Relaxed surfaces of Pd20Ge8AgTe6Ir (Cm)

Miller indices refer to the conventional cell with roughly a = 6.7 Å, b = 11.7 Å, c = 16.6 Å, beta = 102.4°. A slab's termination, or an adsorbate's site, needn't be the most stable one. Unless it was free, the lattice is the bulk crystal's, which may come from another functional.

A (001) slab (1 Ag, 8 Ge, 1 Ir, 20 Pd and 6 Te atoms), relaxed in RPBE with the first 20 atoms held:
36
Lattice="6.8648 0 0 3.4324 5.9525 0 0 0 29.448" pbc="T T F"
Te 3.353 2.272 6.124
Te 6.786 3.681 6.124
Te 0.12 0 7.409
Ag 4.132 0 7.594
Pd 1.352 2.339 7.926
Pd 4.784 3.613 7.926
Pd 1.933 0 9.532
Pd 5.925 1.56 9.602
Pd 9.357 4.392 9.602
Ge 3.433 2.046 9.699
Ge 6.865 3.907 9.699
Ge 0.05 0 11.306
Pd 1.391 2.273 11.345
Pd 4.823 3.679 11.345
Pd 4.157 0 11.351
Pd 5.961 1.605 13.055
Ge 3.446 1.978 13.088
Ge 6.878 3.975 13.088
Pd 2.529 4.347 13.055
Pd 1.841 0 13.159
Pd 4.237 0 14.841
Ge 6.801 0 14.849
Pd 8.193 2.389 14.842
Pd 4.76 3.564 14.842
Pd 1.805 0 16.426
Ge 3.452 1.992 16.5
Ge 6.884 3.961 16.5
Pd 5.999 1.607 16.696
Pd 2.567 4.346 16.696
Pd 3.999 0 18.085
Pd 1.534 2.191 18.364
Pd 4.967 3.761 18.364
Te 0.01 0 18.875
Te 3.697 2.038 20.102
Te 7.13 3.915 20.102
Ir 5.103 0 20.694

A (001) slab with H added as an adsorbate (1 Ag, 8 Ge, 1 H, 1 Ir, 20 Pd and 6 Te atoms), relaxed in RPBE with the first 20 atoms held:
37
Lattice="6.8648 0 0 3.4324 5.9525 0 0 0 29.448" pbc="T T F"
Te 3.353 2.272 6.124
Te 6.786 3.681 6.124
Te 0.12 0 7.409
Ag 4.132 0 7.594
Pd 1.352 2.339 7.926
Pd 4.784 3.613 7.926
Pd 1.933 0 9.532
Pd 5.925 1.56 9.602
Pd 9.357 4.392 9.602
Ge 3.433 2.046 9.699
Ge 6.865 3.907 9.699
Ge 0.05 0 11.306
Pd 1.391 2.273 11.345
Pd 4.823 3.679 11.345
Pd 4.157 0 11.351
Pd 5.961 1.605 13.055
Ge 3.446 1.978 13.088
Ge 6.878 3.975 13.088
Pd 2.529 4.347 13.055
Pd 1.841 0 13.159
Pd 4.237 0 14.84
Pd 8.188 2.38 14.837
Pd 4.755 3.572 14.837
Ge 6.819 0 14.851
Pd 1.825 0 16.457
Ge 3.446 1.998 16.51
Ge 6.878 3.954 16.51
Pd 5.986 1.603 16.664
Pd 2.554 4.349 16.664
Pd 4.045 0 18.146
Pd 1.5 2.226 18.358
Pd 4.932 3.727 18.358
Te 0.015 0 18.844
Te 3.695 1.985 20.074
Te 7.127 3.967 20.074
Ir 5.187 0 20.741
H 5.994 0 22.141

A (001) slab with H added as an adsorbate (1 Ag, 8 Ge, 1 H, 1 Ir, 20 Pd and 6 Te atoms), relaxed in RPBE with the first 20 atoms held:
37
Lattice="6.8648 0 0 3.4324 5.9525 0 0 0 29.448" pbc="T T F"
Te 3.353 2.272 6.124
Te 6.786 3.681 6.124
Te 0.12 0 7.409
Ag 4.132 0 7.594
Pd 1.352 2.339 7.926
Pd 4.784 3.613 7.926
Pd 1.933 0 9.532
Pd 5.925 1.56 9.602
Pd 9.357 4.392 9.602
Ge 3.433 2.046 9.699
Ge 6.865 3.907 9.699
Ge 0.05 0 11.306
Pd 1.391 2.273 11.345
Pd 4.823 3.679 11.345
Pd 4.157 0 11.351
Pd 5.961 1.605 13.055
Ge 3.446 1.978 13.088
Ge 6.878 3.975 13.088
Pd 2.529 4.347 13.055
Pd 1.841 0 13.159
Pd 4.798 3.614 14.827
Pd 7.652 5.939 14.842
Ge 6.844 0.036 14.901
Pd 8.149 2.347 14.862
Ge 3.407 1.956 16.385
Ge 6.865 3.981 16.441
Pd 1.846 0.003 16.604
Pd 2.605 4.323 16.569
Pd 5.868 1.595 16.685
Pd 8.028 2.467 18.17
Pd 7.667 5.706 18.221
H 4.724 4.208 18.713
Pd 3.802 2.624 18.91
Ir 3.687 5.527 18.885
Te 6.089 1.807 19.876
Te 2.461 0.423 20.067
Te 8.759 4.15 20.146

A (001) slab with S added as an adsorbate (1 Ag, 8 Ge, 1 Ir, 20 Pd, 1 S and 6 Te atoms), relaxed in RPBE with the first 20 atoms held:
37
Lattice="6.8648 0 0 3.4324 5.9525 0 0 0 29.448" pbc="T T F"
Te 3.353 2.272 6.124
Te 6.786 3.681 6.124
Te 0.12 0 7.409
Ag 4.132 0 7.594
Pd 1.352 2.339 7.926
Pd 4.784 3.613 7.926
Pd 1.933 0 9.532
Pd 5.925 1.56 9.602
Pd 9.357 4.392 9.602
Ge 3.433 2.046 9.699
Ge 6.865 3.907 9.699
Ge 0.05 0 11.306
Pd 1.391 2.273 11.345
Pd 4.823 3.679 11.345
Pd 4.157 0 11.351
Pd 5.961 1.605 13.055
Ge 3.446 1.978 13.088
Ge 6.878 3.975 13.088
Pd 2.529 4.347 13.055
Pd 1.841 0 13.159
Pd 4.242 0.001 14.827
Pd 8.187 2.379 14.84
Pd 4.754 3.573 14.84
Ge 6.819 0 14.855
Pd 1.835 0 16.444
Ge 3.451 1.993 16.516
Ge 6.883 3.961 16.516
Pd 5.978 1.613 16.667
Pd 2.543 4.341 16.667
Pd 4.032 0.002 18.185
Pd 1.509 2.178 18.349
Pd 4.936 3.772 18.347
Te 6.823 0.001 18.819
Te 3.708 2.032 20.062
Te 7.139 3.922 20.055
Ir 8.614 5.951 20.833
S 9.409 5.942 22.785
